Relaxed structures: In0.5Ga0.5As0.5Sb0.5/In0.5Al0.5As0.5Sb0.5 on InAs(001)

Each layer is strained to the substrate's lattice, and an alloy is one quasirandom cell.

A superlattice of the two layers (Al12As24Ga12In24Sb24), relaxed in r2SCAN:
96
Lattice="8.6069 0 0 0 8.6069 0 0 0 36.6489" pbc="T T T"
Ga 4.253 4.372 0.614
Ga 0.062 4.297 0.663
Ga 4.296 8.565 0.697
In 8.603 0.011 0.833
As 2.179 4.316 1.986
Sb 6.439 4.259 2.138
As 2.301 8.581 2.149
As 6.3 0.038 2.199
Ga 6.37 2.06 3.611
In 2.219 2.195 3.556
In 2.259 6.399 3.637
In 6.345 6.533 3.789
Sb 8.521 2.097 5.121
Sb 4.379 2.227 5.305
Sb 0.048 6.502 5.32
As 4.256 6.383 5.373
Ga 4.337 4.396 6.811
In 8.556 4.236 6.889
In 4.244 8.53 6.911
In 0.087 0.071 7.033
Sb 2.273 4.217 8.419
Sb 6.321 4.34 8.544
As 2.207 0.073 8.563
Sb 6.429 8.577 8.656
Ga 2.304 2.078 9.969
Ga 6.301 2.184 10.069
In 2.182 6.504 10.057
Ga 6.424 6.423 10.178
Sb 0.03 2.236 11.376
As 4.272 2.128 11.495
As 8.534 6.38 11.491
As 4.379 6.483 11.583
Ga 4.234 4.289 12.817
Ga 4.337 0.025 12.922
Ga 0.082 4.383 12.91
In 8.56 8.548 12.987
As 2.198 4.352 14.228
Sb 6.419 4.225 14.322
As 2.274 8.568 14.278
As 6.326 0.07 14.437
In 2.186 2.157 15.712
Ga 6.406 2.083 15.864
In 2.304 6.46 15.855
In 6.297 6.506 15.949
Sb 8.557 2.195 17.378
Sb 4.338 2.139 17.476
Sb 0.021 6.411 17.451
As 4.274 6.487 17.624
Al 4.242 4.386 18.922
Al 0.08 4.293 18.988
Al 4.295 8.545 19.012
In 8.597 0.011 19.117
As 2.186 4.312 20.304
Sb 6.439 4.252 20.445
As 2.291 8.586 20.443
As 6.3 0.031 20.497
Al 6.386 2.035 21.922
In 2.222 2.184 21.883
In 2.247 6.412 21.946
In 6.356 6.527 22.094
Sb 8.531 2.096 23.458
Sb 4.388 2.221 23.623
Sb 0.047 6.499 23.642
As 4.255 6.395 23.67
Al 4.325 4.418 25.109
In 8.553 4.24 25.226
In 4.248 8.528 25.227
In 0.092 0.065 25.361
Sb 2.273 4.217 26.751
As 2.216 0.07 26.889
Sb 6.305 4.345 26.868
Sb 6.429 8.573 26.978
Al 2.312 2.062 28.304
Al 6.289 2.183 28.406
In 2.186 6.504 28.384
Al 6.427 6.423 28.523
Sb 0.031 2.242 29.706
As 4.266 2.121 29.845
As 8.54 6.381 29.822
As 4.378 6.483 29.929
Al 4.221 4.291 31.147
Al 4.325 0.016 31.261
Al 0.101 4.399 31.256
In 8.563 8.554 31.317
Sb 6.421 4.229 32.65
As 2.203 4.356 32.568
As 2.27 8.568 32.62
As 6.319 0.062 32.762
In 2.18 2.159 34.061
Al 6.418 2.068 34.19
In 2.306 6.46 34.206
In 6.304 6.5 34.288
Sb 8.56 2.19 35.737
Sb 4.342 2.141 35.812
Sb 0.021 6.418 35.802
As 4.284 6.486 35.959
